Relaxed structures from a DFT study of a single Ag adatom on Ag(111) under 3% of biaxial compression

They can include metastable forms and reference structures, such as a clean host or a free molecule. Learned potentials proposed many of the starting structures, and made any amorphous part.

A clean slab (Ag64), relaxed in r2SCAN+rVV10 with the first 32 atoms held:
64
Lattice="11.1855 0 0 5.5928 9.687 0 0 0 22.6" pbc="T T F"
Ag 1.398 0.807 2
Ag 4.195 0.807 2
Ag 6.991 0.807 2
Ag 9.787 0.807 2
Ag 2.796 3.229 2
Ag 5.593 3.229 2
Ag 8.389 3.229 2
Ag 11.186 3.229 2
Ag 4.195 5.651 2
Ag 6.991 5.651 2
Ag 9.787 5.651 2
Ag 12.584 5.651 2
Ag 5.593 8.072 2
Ag 8.389 8.072 2
Ag 11.186 8.072 2
Ag 13.982 8.072 2
Ag 2.796 1.615 4.354
Ag 5.593 1.615 4.354
Ag 8.389 1.615 4.354
Ag 11.186 1.615 4.354
Ag 4.195 4.036 4.354
Ag 6.991 4.036 4.354
Ag 9.787 4.036 4.354
Ag 12.584 4.036 4.354
Ag 5.593 6.458 4.354
Ag 8.389 6.458 4.354
Ag 11.186 6.458 4.354
Ag 13.982 6.458 4.354
Ag 6.991 8.88 4.354
Ag 9.787 8.88 4.354
Ag 12.584 8.88 4.354
Ag 15.38 8.88 4.354
Ag 0 0 6.738
Ag 2.796 0 6.738
Ag 5.593 0 6.738
Ag 8.389 0 6.738
Ag 1.398 2.422 6.738
Ag 4.195 2.422 6.738
Ag 6.991 2.422 6.738
Ag 9.787 2.422 6.738
Ag 2.796 4.843 6.738
Ag 5.593 4.843 6.738
Ag 8.389 4.843 6.738
Ag 11.186 4.843 6.738
Ag 4.195 7.265 6.738
Ag 6.991 7.265 6.738
Ag 9.787 7.265 6.738
Ag 12.584 7.265 6.738
Ag 1.398 0.807 9.144
Ag 4.195 0.807 9.144
Ag 6.991 0.807 9.144
Ag 9.787 0.807 9.144
Ag 2.796 3.229 9.144
Ag 5.593 3.229 9.144
Ag 8.389 3.229 9.144
Ag 11.186 3.229 9.144
Ag 4.195 5.651 9.144
Ag 6.991 5.651 9.144
Ag 9.787 5.651 9.144
Ag 12.584 5.651 9.144
Ag 5.593 8.072 9.144
Ag 8.389 8.072 9.144
Ag 11.186 8.072 9.144
Ag 13.982 8.072 9.144

A clean slab (Ag64), relaxed in PBEsol with the first 32 atoms held:
64
Lattice="11.123 0 0 5.5615 9.6328 0 0 0 22.4737" pbc="T T F"
Ag 1.39 0.803 1.989
Ag 4.171 0.803 1.989
Ag 6.952 0.803 1.989
Ag 9.733 0.803 1.989
Ag 2.781 3.211 1.989
Ag 5.562 3.211 1.989
Ag 8.342 3.211 1.989
Ag 11.123 3.211 1.989
Ag 4.171 5.619 1.989
Ag 6.952 5.619 1.989
Ag 9.733 5.619 1.989
Ag 12.513 5.619 1.989
Ag 5.562 8.027 1.989
Ag 8.342 8.027 1.989
Ag 11.123 8.027 1.989
Ag 13.904 8.027 1.989
Ag 2.781 1.605 4.33
Ag 5.562 1.605 4.33
Ag 8.342 1.605 4.33
Ag 11.123 1.605 4.33
Ag 4.171 4.014 4.33
Ag 6.952 4.014 4.33
Ag 9.733 4.014 4.33
Ag 12.513 4.014 4.33
Ag 5.562 6.422 4.33
Ag 8.342 6.422 4.33
Ag 11.123 6.422 4.33
Ag 13.904 6.422 4.33
Ag 6.952 8.83 4.33
Ag 9.733 8.83 4.33
Ag 12.514 8.83 4.33
Ag 15.294 8.83 4.33
Ag 0 0 6.7
Ag 2.781 0 6.7
Ag 5.562 0 6.7
Ag 8.342 0 6.7
Ag 1.39 2.408 6.7
Ag 4.171 2.408 6.7
Ag 6.952 2.408 6.7
Ag 9.733 2.408 6.7
Ag 2.781 4.816 6.7
Ag 5.562 4.816 6.7
Ag 8.342 4.816 6.7
Ag 11.123 4.816 6.7
Ag 4.171 7.225 6.7
Ag 6.952 7.225 6.7
Ag 9.733 7.225 6.7
Ag 12.513 7.225 6.7
Ag 1.39 0.803 9.086
Ag 4.171 0.803 9.086
Ag 6.952 0.803 9.086
Ag 9.733 0.803 9.086
Ag 2.781 3.211 9.086
Ag 5.562 3.211 9.086
Ag 8.342 3.211 9.086
Ag 11.123 3.211 9.086
Ag 4.171 5.619 9.086
Ag 6.952 5.619 9.086
Ag 9.733 5.619 9.086
Ag 12.513 5.619 9.086
Ag 5.562 8.027 9.086
Ag 8.342 8.027 9.086
Ag 11.123 8.027 9.086
Ag 13.904 8.027 9.086

A clean slab (Ag64), relaxed in RPBE with the first 32 atoms held:
64
Lattice="11.5529 0 0 5.7764 10.0051 0 0 0 23.3422" pbc="T T F"
Ag 1.444 0.834 2.066
Ag 4.332 0.834 2.066
Ag 7.221 0.834 2.066
Ag 10.109 0.834 2.066
Ag 2.888 3.335 2.066
Ag 5.777 3.335 2.066
Ag 8.665 3.335 2.066
Ag 11.553 3.335 2.066
Ag 4.332 5.836 2.066
Ag 7.221 5.836 2.066
Ag 10.109 5.836 2.066
Ag 12.997 5.836 2.066
Ag 5.777 8.338 2.066
Ag 8.665 8.338 2.066
Ag 11.553 8.338 2.066
Ag 14.441 8.338 2.066
Ag 2.888 1.668 4.497
Ag 5.777 1.668 4.497
Ag 8.665 1.668 4.497
Ag 11.553 1.668 4.497
Ag 4.332 4.169 4.497
Ag 7.221 4.169 4.497
Ag 10.109 4.169 4.497
Ag 12.997 4.169 4.497
Ag 5.777 6.67 4.497
Ag 8.665 6.67 4.497
Ag 11.553 6.67 4.497
Ag 14.441 6.67 4.497
Ag 7.221 9.171 4.497
Ag 10.109 9.171 4.497
Ag 12.997 9.171 4.497
Ag 15.885 9.171 4.497
Ag 0 0 6.948
Ag 2.888 0 6.948
Ag 5.777 0 6.948
Ag 8.665 0 6.948
Ag 1.444 2.501 6.948
Ag 4.332 2.501 6.948
Ag 7.221 2.501 6.948
Ag 10.109 2.501 6.948
Ag 2.888 5.003 6.948
Ag 5.777 5.003 6.948
Ag 8.665 5.003 6.948
Ag 11.553 5.003 6.948
Ag 4.332 7.504 6.948
Ag 7.221 7.504 6.948
Ag 10.109 7.504 6.948
Ag 12.997 7.504 6.948
Ag 1.444 0.834 9.427
Ag 4.332 0.834 9.427
Ag 7.221 0.834 9.427
Ag 10.109 0.834 9.427
Ag 2.888 3.335 9.427
Ag 5.777 3.335 9.427
Ag 8.665 3.335 9.427
Ag 11.553 3.335 9.427
Ag 4.332 5.836 9.427
Ag 7.221 5.836 9.427
Ag 10.109 5.836 9.427
Ag 12.997 5.836 9.427
Ag 5.777 8.338 9.427
Ag 8.665 8.338 9.427
Ag 11.553 8.338 9.427
Ag 14.441 8.338 9.427
